Relaxed surfaces of Ba4P2O (Pbca)

Miller indices refer to the conventional cell with roughly a = 7.1 Å, b = 16.6 Å, c = 7.4 Å. A slab's termination, or an adsorbate's site, needn't be the most stable one. Unless it was free, the lattice is the bulk crystal's, which may come from another functional.

A (100) slab (32 Ba, 8 O and 16 P atoms), relaxed in r2SCAN+rVV10:
56
Lattice="7.4268 0 0 0 16.5886 0 0 0 29.8463" pbc="T T F"
Ba 1.436 0.136 8.104
Ba 5.15 8.158 8.104
O 3.434 0.16 9.472
O 7.148 8.135 9.472
Ba 4.153 2.857 9.85
Ba 0.44 5.437 9.85
P 4.094 10.592 9.799
P 0.381 14.291 9.799
P 0.019 2.313 9.869
P 3.733 5.982 9.869
Ba 7.179 11.204 9.867
Ba 3.466 13.679 9.867
Ba 2.024 8.518 10.927
Ba 5.738 16.365 10.927
Ba 2.007 0.26 11.631
Ba 5.72 8.034 11.631
O 3.604 8.331 13.109
P 7.318 10.575 13.06
P 3.605 14.307 13.06
O 7.317 16.552 13.109
P 3.918 2.271 13.197
Ba 7.064 2.883 13.205
Ba 3.351 5.412 13.205
P 0.205 6.023 13.197
Ba 4.076 11.149 13.182
Ba 0.362 13.734 13.182
Ba 1.64 8.552 14.685
Ba 5.354 16.331 14.685
Ba 1.64 0.258 15.162
Ba 5.354 8.036 15.162
P 3.918 10.565 16.649
Ba 7.064 11.177 16.641
Ba 3.351 13.706 16.641
P 0.205 14.318 16.649
O 3.604 0.037 16.738
Ba 4.076 2.855 16.665
Ba 0.362 5.44 16.665
O 7.317 8.258 16.738
P 7.318 2.281 16.786
P 3.605 6.013 16.786
Ba 2.007 8.555 18.215
Ba 5.72 16.328 18.215
Ba 2.024 0.224 18.919
Ba 5.738 8.07 18.919
P 4.094 2.297 20.047
Ba 7.179 2.91 19.979
Ba 3.466 5.384 19.979
P 0.381 5.997 20.047
P 0.019 10.607 19.977
Ba 4.153 11.151 19.996
Ba 0.44 13.732 19.996
P 3.733 14.276 19.977
O 3.434 8.454 20.374
O 7.148 16.429 20.374
Ba 1.436 8.431 21.742
Ba 5.15 16.452 21.742

A (010) slab (16 Ba, 4 O and 8 P atoms), relaxed in r2SCAN+rVV10:
28
Lattice="7.1451 0 0 0 7.4268 0 0 0 29.9326" pbc="T T F"
Ba 0.09 0.432 7.91
Ba 3.663 3.281 7.91
P 3.486 0.201 8.583
P 7.059 3.513 8.583
O 7.144 0.048 10.466
O 3.571 3.665 10.466
Ba 1.634 5.406 10.455
Ba 5.207 5.735 10.455
Ba 1.922 1.703 11.031
Ba 5.494 2.01 11.031
P 0.096 3.874 13.09
P 3.669 7.266 13.09
Ba 3.491 4.13 13.768
Ba 7.063 7.01 13.768
Ba 3.491 0.417 16.164
Ba 7.063 3.297 16.164
P 0.096 0.161 16.842
P 3.669 3.553 16.842
Ba 1.922 5.416 18.902
Ba 5.494 5.724 18.902
Ba 1.634 1.692 19.478
Ba 5.207 2.021 19.478
O 7.144 3.762 19.466
O 3.571 7.379 19.466
P 3.486 3.914 21.35
P 7.059 7.226 21.35
Ba 0.09 4.146 22.023
Ba 3.663 6.994 22.023

A (001) slab (32 Ba, 8 O and 16 P atoms), relaxed in r2SCAN+rVV10 with the first 24 atoms held:
56
Lattice="7.1451 0 0 0 16.5886 0 0 0 30.3841" pbc="T T F"
Ba 3.643 2.919 12.905
Ba 7.075 11.213 12.905
P 7.065 2.253 13.185
P 3.653 10.547 13.185
O 3.573 0 13.335
O 0 8.294 13.335
P 3.493 6.041 13.485
P 0.08 14.335 13.485
Ba 0.07 5.375 13.766
Ba 3.502 13.669 13.766
Ba 1.664 0.298 15.057
Ba 1.908 8.592 15.057
Ba 5.237 0.298 15.327
Ba 5.481 8.592 15.327
Ba 3.643 5.375 16.619
Ba 7.075 13.669 16.619
P 7.065 6.041 16.899
P 3.653 14.335 16.899
O 0 0 17.049
O 3.573 8.294 17.049
P 3.493 2.253 17.199
P 0.08 10.547 17.199
Ba 0.07 2.919 17.479
Ba 3.502 11.213 17.479
Ba 5.88 8.183 8.17
Ba 4.838 16.477 8.17
O 3.863 8.012 9.523
O 6.855 16.306 9.523
Ba 3.311 5.43 9.646
Ba 0.262 13.724 9.646
P 3.733 2.26 9.844
P 6.985 10.555 9.844
P 7.109 5.928 9.898
P 3.609 14.222 9.898
Ba 6.972 2.851 10.02
Ba 3.745 11.145 10.02
Ba 1.692 8.257 11.214
Ba 1.88 16.551 11.214
Ba 5.224 7.957 11.753
Ba 5.493 16.251 11.753
Ba 1.652 7.957 18.631
Ba 1.921 16.251 18.631
Ba 5.265 8.257 19.17
Ba 5.453 16.551 19.17
Ba 3.4 2.851 20.364
Ba 0.173 11.145 20.364
P 0.16 2.26 20.54
P 3.537 5.928 20.486
P 3.412 10.555 20.54
P 0.036 14.222 20.486
Ba 6.883 5.43 20.738
Ba 3.835 13.724 20.738
O 0.29 8.012 20.861
O 3.283 16.306 20.861
Ba 2.307 8.183 22.215
Ba 1.266 16.477 22.215

A (131) slab (48 Ba, 12 O and 24 P atoms), relaxed in r2SCAN+rVV10 with the first 30 atoms held:
84
Lattice="10.3059 0 0 4.5554 22.6671 0 0 0 26.9528" pbc="T T F"
Ba 7.072 1.499 11.516
Ba 10.169 4.644 11.742
Ba 7.391 16.046 11.668
Ba 4.473 8.994 11.791
Ba 12.267 20.32 11.799
Ba 10.067 12.495 11.879
Ba 2.539 1.092 11.953
P 9.456 21.865 13.009
Ba 7.318 6.924 13.141
P 12.221 10.453 13.094
P 7.284 10.311 13.246
P 4.52 21.723 13.162
Ba 4.468 18.01 13.406
O 4.755 7.018 13.476
O 9.908 7.018 13.476
O 7.032 18.352 13.476
O 12.185 18.352 13.476
Ba 9.596 18.693 13.547
P 2.225 3.725 13.707
Ba 2.191 7.112 13.812
P 9.545 14.98 13.791
P 7.594 3.583 13.859
P 4.608 14.838 13.943
Ba 6.97 12.944 15
Ba 9.748 1.541 15.074
Ba 5.036 5.042 15.162
Ba 9.646 9.392 15.21
Ba 12.103 16.383 15.153
Ba 6.674 20.657 15.285
Ba 12.743 12.537 15.437
Ba 2.181 1.803 8.311
Ba 4.56 7.717 8.324
Ba 9.6 13.134 8.331
Ba 11.953 19.031 8.355
Ba 7.439 4.121 8.507
Ba 4.581 15.388 8.607
O 4.602 9.881 9.382
Ba 12.413 10.57 9.401
O 12.01 21.199 9.392
P 4.909 2.48 9.517
P 9.726 2.372 9.622
O 9.773 11.027 9.617
P 12.387 13.775 9.629
Ba 9.485 21.795 9.555
O 6.839 22.339 9.639
P 6.898 13.655 9.722
Ba 14.542 21.953 9.693
Ba 7.16 10.468 9.83
P 7.069 6.907 9.964
P 4.131 18.187 10.084
P 2.246 7.086 10.291
P 9.609 18.394 10.28
Ba 9.963 8.523 11.246
Ba 6.834 19.852 11.206
Ba 4.341 5 11.412
Ba 11.805 16.341 11.43
Ba 4.413 12.766 11.696
Ba 5.096 1.27 15.257
Ba 5.168 9.036 15.54
Ba 12.566 20.363 15.523
Ba 9.852 5.513 15.707
Ba 7.231 16.851 15.747
P 7.264 6.95 16.662
P 4.456 18.309 16.673
P 9.934 18.516 16.869
P 2.44 7.129 16.989
Ba 2.349 3.568 17.123
P 2.612 0.381 17.23
P 7.428 0.261 17.324
O 10.042 3.009 17.335
P 10.089 11.664 17.331
O 7.226 14.364 17.314
Ba 9.828 14.75 17.26
P 4.6 11.556 17.436
Ba 4.58 14.908 17.398
Ba 7.402 3.466 17.552
O 4.907 4.155 17.571
O 12.36 15.504 17.56
Ba 9.483 21.315 18.346
Ba 2.07 9.915 18.446
Ba 10.215 0.902 18.622
Ba 4.949 6.319 18.629
Ba 7.328 12.233 18.642
Ba 12.417 17.672 18.598
